Relaxed structures from a DFT study of these cases:
- bis(ethylcyclopentadienyl)ruthenium adsorbed on a full inhibitor layer of CF3COOH (bound by CF3COOH → C2O2F3* + ½ H2; 5.6 per nm²) on bare TiN(100)
- the reaction Ru(EtCp)2 → C14H17Ru* + H* (by C-H scission, on the surface's metal atoms; Ru(EtCp)2 = bis(ethylcyclopentadienyl)ruthenium) at a full inhibitor layer of CF3COOH (bound by CF3COOH → C2O2F3* + ½ H2; 5.6 per nm²) on bare TiN(100)
- the reaction [C2F3O2]* + Ru(EtCp)2 → EtCp* + [C2F3O2]Ru(EtCp)* (Ru(EtCp)2 = bis(ethylcyclopentadienyl)ruthenium) at a full inhibitor layer of CF3COOH (bound by CF3COOH → C2O2F3* + ½ H2; 5.6 per nm²) on bare TiN(100)
- bis(ethylcyclopentadienyl)ruthenium adsorbed on a full inhibitor layer of CF3COOH (bound by CF3COOH → C2O2F3* + ½ H2; 5.6 per nm²), less one molecule per cell, on bare TiN(100)
- the reaction [C2F3O2]* + Ru(EtCp)2 → EtCp* + [C2F3O2]Ru(EtCp)* (Ru(EtCp)2 = bis(ethylcyclopentadienyl)ruthenium) at a full inhibitor layer of CF3COOH (bound by CF3COOH → C2O2F3* + ½ H2; 5.6 per nm²), less one molecule per cell, on bare TiN(100)

They can include metastable forms and reference structures, such as a clean host or a free molecule. Learned potentials proposed many of the starting structures, and made any amorphous part.

A slab (C32F27H18N80O18RuTi80), relaxed in r2SCAN+rVV10 with the first 80 atoms held:
256
Lattice="13.3585 0 0 0 13.3585 0 0 0 30" pbc="T T F"
N 0 0 6
N 6.679 0 6
Ti 4.676 0.668 6
Ti 11.355 0.668 6
N 2.672 1.336 6
N 9.351 1.336 6
Ti 0.668 2.004 6
Ti 7.347 2.004 6
N 5.343 2.672 6
N 12.023 2.672 6
Ti 3.34 3.34 6
Ti 10.019 3.34 6
N 1.336 4.008 6
N 8.015 4.008 6
Ti 6.011 4.676 6
Ti 12.691 4.676 6
N 4.008 5.343 6
N 10.687 5.343 6
Ti 2.004 6.011 6
Ti 8.683 6.011 6
N 0 6.679 6
N 6.679 6.679 6
Ti 4.676 7.347 6
Ti 11.355 7.347 6
N 2.672 8.015 6
N 9.351 8.015 6
Ti 0.668 8.683 6
Ti 7.347 8.683 6
N 5.343 9.351 6
N 12.023 9.351 6
Ti 3.34 10.019 6
Ti 10.019 10.019 6
N 1.336 10.687 6
N 8.015 10.687 6
Ti 6.011 11.355 6
Ti 12.691 11.355 6
N 4.008 12.023 6
N 10.687 12.023 6
Ti 2.004 12.691 6
Ti 8.683 12.691 6
Ti 0 0 8.112
Ti 6.679 0 8.112
N 4.676 0.668 8.112
N 11.355 0.668 8.112
Ti 2.672 1.336 8.112
Ti 9.351 1.336 8.112
N 0.668 2.004 8.112
N 7.347 2.004 8.112
Ti 5.343 2.672 8.112
Ti 12.023 2.672 8.112
N 3.34 3.34 8.112
N 10.019 3.34 8.112
Ti 1.336 4.008 8.112
Ti 8.015 4.008 8.112
N 6.011 4.676 8.112
N 12.691 4.676 8.112
Ti 4.008 5.343 8.112
Ti 10.687 5.343 8.112
N 2.004 6.011 8.112
N 8.683 6.011 8.112
Ti 0 6.679 8.112
Ti 6.679 6.679 8.112
N 4.676 7.347 8.112
N 11.355 7.347 8.112
Ti 2.672 8.015 8.112
Ti 9.351 8.015 8.112
N 0.668 8.683 8.112
N 7.347 8.683 8.112
Ti 5.343 9.351 8.112
Ti 12.023 9.351 8.112
N 3.34 10.019 8.112
N 10.019 10.019 8.112
Ti 1.336 10.687 8.112
Ti 8.015 10.687 8.112
N 6.011 11.355 8.112
N 12.691 11.355 8.112
Ti 4.008 12.023 8.112
Ti 10.687 12.023 8.112
N 2.004 12.691 8.112
N 8.683 12.691 8.112
Ti 4.681 0.669 10.23
Ti 11.352 0.677 10.227
Ti 0.669 1.985 10.221
Ti 7.34 2.005 10.232
Ti 3.355 3.326 10.221
Ti 10.024 3.343 10.229
N 1.335 4.006 10.238
Ti 6.012 4.679 10.229
Ti 12.665 4.664 10.229
Ti 2.026 6.021 10.219
Ti 8.685 6.004 10.23
N -0.001 6.68 10.237
Ti 4.673 7.344 10.22
Ti 11.342 7.361 10.222
N 2.669 8.018 10.245
N 9.347 8.014 10.25
Ti 0.664 8.703 10.222
Ti 7.352 8.683 10.224
Ti 3.342 10.015 10.228
Ti 10.016 10.019 10.221
Ti 6.005 11.355 10.225
Ti 12.696 11.359 10.23
N 10.688 12.025 10.249
Ti 2.003 12.68 10.231
Ti 8.685 12.696 10.222
N 6.68 -0.001 10.26
N 2.674 1.329 10.256
N 9.349 1.341 10.257
N 5.347 2.672 10.26
N 12.025 2.669 10.258
N 8.016 4.006 10.261
N 4.011 5.339 10.25
N 10.684 5.348 10.259
N 6.68 6.68 10.257
N 5.345 9.348 10.254
N 12.02 9.358 10.261
N 1.338 10.687 10.266
N 8.013 10.69 10.251
N 4.007 12.022 10.257
N -0.001 13.355 10.256
Ti 1.333 4.012 12.221
Ti 0.001 6.68 12.22
N 4.697 0.678 12.301
N 11.335 0.663 12.296
N 0.694 2.014 12.295
N 7.326 1.994 12.307
N 3.313 3.326 12.294
N 10.047 3.355 12.299
N 6.032 4.686 12.305
N 1.992 6.002 12.35
N 8.663 6.002 12.301
N 4.652 7.331 12.287
N 11.38 7.366 12.297
Ti 2.672 7.999 12.343
N 0.641 8.67 12.298
N 7.366 8.694 12.293
N 3.361 10.023 12.304
N 9.997 10.012 12.292
N 5.99 11.342 12.295
N 12.712 11.364 12.302
Ti 10.676 12.032 12.345
N 1.983 12.675 12.304
N 8.703 12.705 12.292
Ti 2.674 1.326 12.363
Ti 9.352 1.344 12.365
Ti 5.341 2.682 12.374
Ti 12.033 2.673 12.372
Ti 8.016 4.008 12.371
N 12.702 4.683 12.37
Ti 3.999 5.342 12.356
Ti 10.698 5.351 12.371
Ti 6.675 6.679 12.364
Ti 9.351 8.015 12.351
Ti 5.34 9.347 12.36
Ti 12.01 9.372 12.378
Ti 1.348 10.665 12.386
Ti 8.014 10.683 12.354
Ti 4.005 12.02 12.365
Ti 6.685 13.355 12.37
Ti 13.357 13.355 12.36
O 13.223 0.317 14.399
O 2.849 1.007 14.409
O 9.222 1.676 14.4
O 12.246 2.353 14.405
O 5.137 3.016 14.424
O 8.209 3.693 14.398
O 4.11 5.026 14.374
O 10.543 5.724 14.404
O 6.513 7.01 14.397
O 9.491 7.721 14.377
O 2.492 8.23 14.353
O 5.499 9.026 14.387
O 11.86 9.767 14.441
O 7.873 10.991 14.371
O 10.838 11.774 14.357
O 3.861 12.348 14.385
O 6.878 13.015 14.406
O 1.522 10.264 14.455
C 3.393 0.011 14.945
C 12.799 1.362 14.945
C 8.759 2.706 14.945
C 4.559 3.999 14.942
C 10.012 6.728 14.935
C 6.029 8.032 14.94
C 1.953 9.197 14.947
C 11.427 10.833 14.94
C 7.393 12.003 14.937
C 11.72 11.082 16.442
C 3.592 0.046 16.477
C 13.044 1.512 16.463
C 8.939 2.824 16.476
C 4.238 3.939 16.451
C 9.963 6.731 16.477
C 6.169 8.123 16.476
C 1.722 8.934 16.456
C 7.404 11.95 16.483
F 0.53 2.537 16.644
F 2.939 3.617 16.563
F 0.439 8.547 16.608
F 13.042 11.203 16.598
F 4.879 0.335 16.716
F 9.969 3.655 16.71
F 7.309 8.776 16.746
F 8.867 6.074 16.878
F 2.498 7.943 16.892
F 6.292 11.324 16.895
F 8.462 11.268 16.925
F 11.145 12.207 16.863
F 0.219 0.421 16.994
F 9.215 1.658 17.042
F 7.846 3.334 17.046
F 4.416 5.125 17.032
F 11.042 6.135 16.986
F 6.236 6.925 17.042
F 9.903 7.969 16.959
F 5.153 8.796 17.015
F 3.318 12.219 17.017
F 7.43 13.163 17.019
F 2.842 0.969 17.064
F 11.909 1.785 17.109
F 4.966 3.035 17.091
H 0.634 5.995 17.157
F 1.94 10.003 17.21
F 11.3 10.076 17.207
C 0.707 5.469 18.096
H 12.128 4.351 18.211
C 13.077 4.608 18.657
H 2.709 6.098 18.876
C 1.806 5.522 19.005
H 11.187 7.998 19.061
H 0.247 9.138 19.28
H 10.198 5.248 19.513
H 9.222 6.714 19.606
C 0.195 4.116 19.911
C 11.861 7.879 19.895
Ru 0.027 6.311 19.99
C 13.148 8.486 20.009
C 1.49 4.691 20.123
C 9.586 5.86 20.179
H 13.075 2.118 20.408
H 8.716 5.275 20.481
H 11.76 3.25 20.625
C 12.837 3.125 20.773
H 2.119 4.536 20.986
C 11.627 7.08 21.06
C 0.365 8.068 21.245
C 10.389 6.308 21.393
H 1.339 8.345 21.619
C 12.787 7.203 21.891
H 10.669 5.441 22
H 9.755 6.933 22.035
C 13.177 3.218 22.255
H 0.874 3.011 22.435
H 12.964 4.219 22.634
H 12.596 2.498 22.833
H 12.927 6.72 22.847

A slab (C32F27H18N80O18RuTi80), relaxed in r2SCAN+rVV10 with the first 80 atoms held:
256
Lattice="13.3585 0 0 0 13.3585 0 0 0 30" pbc="T T F"
N 0 0 6
N 6.679 0 6
Ti 4.676 0.668 6
Ti 11.355 0.668 6
N 2.672 1.336 6
N 9.351 1.336 6
Ti 0.668 2.004 6
Ti 7.347 2.004 6
N 5.343 2.672 6
N 12.023 2.672 6
Ti 3.34 3.34 6
Ti 10.019 3.34 6
N 1.336 4.008 6
N 8.015 4.008 6
Ti 6.011 4.676 6
Ti 12.691 4.676 6
N 4.008 5.343 6
N 10.687 5.343 6
Ti 2.004 6.011 6
Ti 8.683 6.011 6
N 0 6.679 6
N 6.679 6.679 6
Ti 4.676 7.347 6
Ti 11.355 7.347 6
N 2.672 8.015 6
N 9.351 8.015 6
Ti 0.668 8.683 6
Ti 7.347 8.683 6
N 5.343 9.351 6
N 12.023 9.351 6
Ti 3.34 10.019 6
Ti 10.019 10.019 6
N 1.336 10.687 6
N 8.015 10.687 6
Ti 6.011 11.355 6
Ti 12.691 11.355 6
N 4.008 12.023 6
N 10.687 12.023 6
Ti 2.004 12.691 6
Ti 8.683 12.691 6
Ti 0 0 8.112
Ti 6.679 0 8.112
N 4.676 0.668 8.112
N 11.355 0.668 8.112
Ti 2.672 1.336 8.112
Ti 9.351 1.336 8.112
N 0.668 2.004 8.112
N 7.347 2.004 8.112
Ti 5.343 2.672 8.112
Ti 12.023 2.672 8.112
N 3.34 3.34 8.112
N 10.019 3.34 8.112
Ti 1.336 4.008 8.112
Ti 8.015 4.008 8.112
N 6.011 4.676 8.112
N 12.691 4.676 8.112
Ti 4.008 5.343 8.112
Ti 10.687 5.343 8.112
N 2.004 6.011 8.112
N 8.683 6.011 8.112
Ti 0 6.679 8.112
Ti 6.679 6.679 8.112
N 4.676 7.347 8.112
N 11.355 7.347 8.112
Ti 2.672 8.015 8.112
Ti 9.351 8.015 8.112
N 0.668 8.683 8.112
N 7.347 8.683 8.112
Ti 5.343 9.351 8.112
Ti 12.023 9.351 8.112
N 3.34 10.019 8.112
N 10.019 10.019 8.112
Ti 1.336 10.687 8.112
Ti 8.015 10.687 8.112
N 6.011 11.355 8.112
N 12.691 11.355 8.112
Ti 4.008 12.023 8.112
Ti 10.687 12.023 8.112
N 2.004 12.691 8.112
N 8.683 12.691 8.112
N 13.357 -0.001 10.244
Ti 4.682 0.673 10.23
Ti 11.351 0.672 10.225
Ti 0.669 1.99 10.22
Ti 7.339 2.006 10.233
Ti 3.355 3.33 10.222
Ti 10.026 3.342 10.234
N 1.336 4.009 10.239
Ti 6.013 4.677 10.23
Ti 12.666 4.671 10.239
N 4.008 5.344 10.25
Ti 2.018 6.03 10.232
Ti 8.687 6.001 10.232
N 0 6.677 10.237
Ti 4.668 7.35 10.229
Ti 11.35 7.348 10.225
N 9.348 8.013 10.248
Ti 0.667 8.686 10.221
Ti 7.348 8.686 10.224
N 12.021 9.352 10.247
Ti 3.346 10.012 10.229
Ti 10.012 10.017 10.221
N 1.337 10.688 10.24
Ti 6.007 11.351 10.228
Ti 12.69 11.361 10.214
Ti 2.007 12.691 10.215
Ti 8.687 12.691 10.224
N 2.675 1.334 10.256
N 9.349 1.338 10.252
N 5.347 2.675 10.265
N 12.025 2.67 10.263
N 8.017 4.003 10.266
N 10.684 5.345 10.267
N 6.68 6.679 10.255
N 2.669 8.022 10.266
N 5.345 9.348 10.263
N 8.013 10.689 10.255
N 4.009 12.023 10.253
N 10.687 12.021 10.255
N 6.68 13.357 10.258
Ti 1.338 4.005 12.223
Ti 13.356 0.006 12.342
N 4.697 0.682 12.3
N 11.337 0.655 12.296
N 0.695 2.014 12.297
N 7.324 1.992 12.304
N 3.313 3.33 12.295
N 10.047 3.349 12.305
N 6.032 4.685 12.303
Ti 3.989 5.367 12.349
N 8.663 5.998 12.304
Ti 0.008 6.662 12.259
N 4.648 7.34 12.294
N 11.375 7.357 12.299
Ti 9.354 8.03 12.346
N 0.646 8.677 12.293
N 7.366 8.694 12.294
Ti 12.024 9.345 12.343
N 3.359 10.032 12.3
N 9.999 10.01 12.295
Ti 1.316 10.701 12.329
N 5.991 11.34 12.299
N 12.708 11.364 12.282
N 1.985 12.685 12.279
N 8.707 12.699 12.292
Ti 6.675 0.008 12.361
Ti 2.677 1.317 12.367
Ti 9.363 1.321 12.35
Ti 5.331 2.702 12.388
Ti 12.033 2.675 12.38
Ti 8.022 3.984 12.383
N 12.697 4.673 12.37
Ti 10.688 5.362 12.387
N 1.998 6.013 12.355
Ti 6.694 6.664 12.354
Ti 2.646 8.045 12.389
Ti 5.356 9.332 12.38
Ti 8.009 10.696 12.366
Ti 4.005 12.009 12.353
Ti 10.698 12.006 12.36
O 1.465 10.507 14.34
O 13.227 0.282 14.365
O 2.883 0.986 14.411
O 9.241 1.595 14.367
O 12.26 2.321 14.427
O 5.107 3.084 14.445
O 8.209 3.598 14.418
O 4.063 5.08 14.364
O 6.499 6.921 14.374
H 0.068 7.013 14.413
O 9.436 7.739 14.365
O 5.495 8.937 14.423
O 11.894 9.643 14.371
O 7.867 11.034 14.391
O 10.906 11.673 14.411
O 3.898 12.332 14.381
O 6.858 13.052 14.396
O 10.428 5.715 14.457
O 2.499 8.511 14.465
C 3.49 0.021 14.937
C 12.801 1.309 14.94
C 8.752 2.598 14.942
C 4.504 4.057 14.949
C 9.797 6.686 14.941
C 5.903 7.871 14.939
C 2.093 9.599 14.934
C 11.435 10.668 14.934
C 7.393 12.058 14.941
H 13.162 5.312 14.958
H 1.411 6.086 15.127
C 0.332 6.244 15.169
C 3.858 0.19 16.433
F 8.379 5.585 16.437
C 9.303 6.544 16.403
C 5.57 7.655 16.439
C 2.472 9.951 16.399
F 4.791 1.144 16.515
C 13.047 1.376 16.463
C 8.888 2.603 16.483
C 4.138 3.991 16.455
C 13.254 6.832 16.511
H 12.182 7.013 16.488
F 3.793 10.072 16.477
C 11.535 10.628 16.476
C 7.516 12.076 16.482
F 3.118 3.13 16.589
F 4.242 7.597 16.576
F 0.618 2.315 16.685
H 0.371 7.799 16.655
F 9.865 3.459 16.828
F 8.755 7.678 16.839
F 12.723 10.129 16.845
F 1.92 11.107 16.768
F 8.805 11.966 16.822
F 0.129 0.219 16.941
F 9.219 1.401 16.942
F 3.713 5.166 16.902
F 6.074 6.51 16.891
F 10.585 9.806 16.953
F 6.857 11.039 17.001
F 11.392 11.822 17.029
F 4.371 12.442 16.953
F 7.036 13.195 17.009
F 11.939 1.716 17.123
F 7.756 2.989 17.065
F 2.801 0.55 17.158
F 5.159 3.597 17.206
F 10.283 6.205 17.247
F 6.035 8.646 17.193
F 2.081 9.012 17.27
H 11.98 4.391 17.635
C 0.244 5.938 17.656
C 12.889 4.769 18.077
H 2.132 6.849 18.442
C 1.389 6.069 18.508
H 11.031 8.297 18.998
H 0.135 9.579 19.121
C 0.227 4.191 19.18
C 1.376 4.995 19.446
H 13.292 3.302 19.718
Ru 12.937 6.214 19.708
C 11.467 7.813 19.859
H 2.104 4.824 20.225
H 10.07 6.101 20.234
C 0.13 9.428 20.202
C 10.957 6.65 20.513
C 12.669 8.221 20.525
H 1.167 9.251 20.5
H 11.924 10.887 20.581
H 0.202 11.555 20.631
C 12.952 10.686 20.89
C 11.837 6.332 21.591
C 12.887 7.3 21.6
H 12.959 10.573 21.976
H 11.73 5.502 22.273
H 0.359 7.332 22.29
